Relaxed structures: Rb4TeSSe4

In Rb4TeSSe4, a fraction x of the Rb atoms was replaced by Cs. Every composition used one cell of 10 atoms with 4 of these sites, and the atoms and the lattice relaxed.

Rb4TeSSe4 (Cm), relaxed in MS0 (VASP):
{"group": "Cm", "cell": {"a": 11.156, "b": 7.955, "c": 8.109, "beta": 91.89}, "sites": [["Rb", "2a", 0.084, 0, 0.9844], ["Rb", "2a", 0.1039, 0.5, 0.7205], ["Rb", "2a", 0.4022, 0, 0.1942], ["Rb", "2a", 0.4173, 0.5, 0.4867], ["S", "2a", 0.2018, 0.5, 0.1813], ["Se", "4b", 0.1606, 0.2701, 0.3329], ["Se", "4b", 0.341, 0.2429, 0.8289], ["Te", "2a", 0.2876, 0, 0.6321]]}

CsRb3TeSSe4 (Cm), relaxed in PBEsol (VASP):
{"group": "Cm", "cell": {"a": 11.153, "b": 7.736, "c": 7.858, "beta": 92.2}, "sites": [["Cs", "2a", 0.4217, 0.5, 0.4847], ["Rb", "2a", 0.0853, 0, 0.9823], ["Rb", "2a", 0.0998, 0.5, 0.7185], ["Rb", "2a", 0.4064, 0, 0.1933], ["S", "2a", 0.2044, 0.5, 0.1734], ["Se", "4b", 0.1633, 0.2641, 0.3316], ["Se", "4b", 0.3347, 0.2493, 0.8391], ["Te", "2a", 0.2864, 0, 0.6293]]}

CsRb3TeSSe4 (Cm), relaxed in r2SCAN (VASP):
{"group": "Cm", "cell": {"a": 11.204, "b": 7.984, "c": 8.096, "beta": 91.97}, "sites": [["Cs", "2a", 0.423, 0.5, 0.4821], ["Rb", "2a", 0.0833, 0, 0.9843], ["Rb", "2a", 0.1054, 0.5, 0.7213], ["Rb", "2a", 0.4009, 0, 0.1965], ["S", "2a", 0.2002, 0.5, 0.1735], ["Se", "4b", 0.1589, 0.2725, 0.325], ["Se", "4b", 0.3402, 0.2428, 0.8372], ["Te", "2a", 0.2891, 0, 0.6408]]}

CsRb3TeSSe4 (Cm), relaxed in MS0 (VASP):
{"group": "Cm", "cell": {"a": 11.3, "b": 8.043, "c": 8.173, "beta": 92.37}, "sites": [["Cs", "2a", 0.4226, 0.5, 0.4823], ["Rb", "2a", 0.0846, 0, 0.9838], ["Rb", "2a", 0.1056, 0.5, 0.7225], ["Rb", "2a", 0.4009, 0, 0.1976], ["S", "2a", 0.1985, 0.5, 0.1746], ["Se", "4b", 0.1593, 0.2737, 0.3258], ["Se", "4b", 0.3399, 0.2408, 0.8353], ["Te", "2a", 0.2894, 0, 0.6399]]}

Cs2Rb2TeSSe4 (Cm), relaxed in PBEsol (VASP):
{"group": "Cm", "cell": {"a": 11.317, "b": 7.71, "c": 8.033, "beta": 91.83}, "sites": [["Cs", "2a", 0.4071, 0, 0.1905], ["Cs", "2a", 0.4221, 0.5, 0.4856], ["Rb", "2a", 0.0874, 0, 0.9838], ["Rb", "2a", 0.0974, 0.5, 0.7117], ["S", "2a", 0.2072, 0.5, 0.1829], ["Se", "4b", 0.1649, 0.2631, 0.3361], ["Se", "4b", 0.3319, 0.2538, 0.8324], ["Te", "2a", 0.285, 0, 0.6314]]}

Cs2Rb2TeSSe4 (Cm), relaxed in r2SCAN (VASP):
{"group": "Cm", "cell": {"a": 11.388, "b": 7.962, "c": 8.293, "beta": 91.45}, "sites": [["Cs", "2a", 0.4012, 0, 0.1929], ["Cs", "2a", 0.4233, 0.5, 0.4829], ["Rb", "2a", 0.0849, 0, 0.9854], ["Rb", "2a", 0.1028, 0.5, 0.7136], ["S", "2a", 0.2036, 0.5, 0.1838], ["Se", "4b", 0.1608, 0.2718, 0.3305], ["Se", "4b", 0.3374, 0.2473, 0.8301], ["Te", "2a", 0.2878, 0, 0.643]]}

Cs2Rb2TeSSe4 (Cm), relaxed in MS0 (VASP):
{"group": "Cm", "cell": {"a": 11.467, "b": 8.032, "c": 8.378, "beta": 91.86}, "sites": [["Cs", "2a", 0.401, 0, 0.1943], ["Cs", "2a", 0.4229, 0.5, 0.4836], ["Rb", "2a", 0.0861, 0, 0.9848], ["Rb", "2a", 0.1034, 0.5, 0.7139], ["S", "2a", 0.2021, 0.5, 0.1849], ["Se", "4b", 0.161, 0.2733, 0.331], ["Se", "4b", 0.3372, 0.2448, 0.8285], ["Te", "2a", 0.2882, 0, 0.6423]]}

Cs3RbTeSSe4 (Cm), relaxed in PBEsol (VASP):
{"group": "Cm", "cell": {"a": 11.621, "b": 7.697, "c": 8.033, "beta": 92.55}, "sites": [["Cs", "2a", 0.0964, 0.5, 0.715], ["Cs", "2a", 0.4072, 0, 0.195], ["Cs", "2a", 0.4176, 0.5, 0.4819], ["Rb", "2a", 0.0918, 0, 0.9809], ["S", "2a", 0.2032, 0.5, 0.1817], ["Se", "4b", 0.1634, 0.2604, 0.3318], ["Se", "4b", 0.3365, 0.2538, 0.8344], ["Te", "2a", 0.2841, 0, 0.6358]]}

Cs3RbTeSSe4 (Cm), relaxed in r2SCAN (VASP):
{"group": "Cm", "cell": {"a": 11.752, "b": 7.947, "c": 8.298, "beta": 92.43}, "sites": [["Cs", "2a", 0.1028, 0.5, 0.7174], ["Cs", "2a", 0.4009, 0, 0.1982], ["Cs", "2a", 0.4173, 0.5, 0.4781], ["Rb", "2a", 0.0901, 0, 0.9825], ["S", "2a", 0.1978, 0.5, 0.1814], ["Se", "4b", 0.1587, 0.269, 0.3253], ["Se", "4b", 0.343, 0.2477, 0.8329], ["Te", "2a", 0.2877, 0, 0.6488]]}

Cs3RbTeSSe4 (Cm), relaxed in MS0 (VASP):
{"group": "Cm", "cell": {"a": 11.813, "b": 8.039, "c": 8.389, "beta": 92.7}, "sites": [["Cs", "2a", 0.1034, 0.5, 0.7188], ["Cs", "2a", 0.4005, 0, 0.1989], ["Cs", "2a", 0.4167, 0.5, 0.4789], ["Rb", "2a", 0.0911, 0, 0.983], ["S", "2a", 0.1964, 0.5, 0.1819], ["Se", "4b", 0.1586, 0.2714, 0.3254], ["Se", "4b", 0.3432, 0.2447, 0.831], ["Te", "2a", 0.2883, 0, 0.6484]]}

Cs4TeSSe4 (Cm), relaxed in PBEsol (VASP):
{"group": "Cm", "cell": {"a": 11.614, "b": 7.795, "c": 8.141, "beta": 92.17}, "sites": [["Cs", "2a", 0.0852, 0, 0.9797], ["Cs", "2a", 0.0975, 0.5, 0.7154], ["Cs", "2a", 0.4071, 0, 0.1922], ["Cs", "2a", 0.4191, 0.5, 0.4845], ["S", "2a", 0.2043, 0.5, 0.1896], ["Se", "4b", 0.1651, 0.2635, 0.3383], ["Se", "4b", 0.3359, 0.2479, 0.8277], ["Te", "2a", 0.2847, 0, 0.6293]]}

Cs4TeSSe4 (Cm), relaxed in r2SCAN (VASP):
{"group": "Cm", "cell": {"a": 11.705, "b": 8.074, "c": 8.413, "beta": 91.62}, "sites": [["Cs", "2a", 0.0815, 0, 0.9839], ["Cs", "2a", 0.1028, 0.5, 0.7163], ["Cs", "2a", 0.4024, 0, 0.1948], ["Cs", "2a", 0.4202, 0.5, 0.4819], ["S", "2a", 0.2015, 0.5, 0.1884], ["Se", "4b", 0.1622, 0.2732, 0.3319], ["Se", "4b", 0.34, 0.2413, 0.826], ["Te", "2a", 0.2871, 0, 0.6416]]}

Cs4TeSSe4 (Cm), relaxed in MS0 (VASP):
{"group": "Cm", "cell": {"a": 11.774, "b": 8.163, "c": 8.504, "beta": 92.06}, "sites": [["Cs", "2a", 0.0829, 0, 0.9833], ["Cs", "2a", 0.1037, 0.5, 0.7174], ["Cs", "2a", 0.4017, 0, 0.1967], ["Cs", "2a", 0.4194, 0.5, 0.4822], ["S", "2a", 0.1995, 0.5, 0.1886], ["Se", "4b", 0.162, 0.2755, 0.3317], ["Se", "4b", 0.3406, 0.2388, 0.8246], ["Te", "2a", 0.2877, 0, 0.642]]}
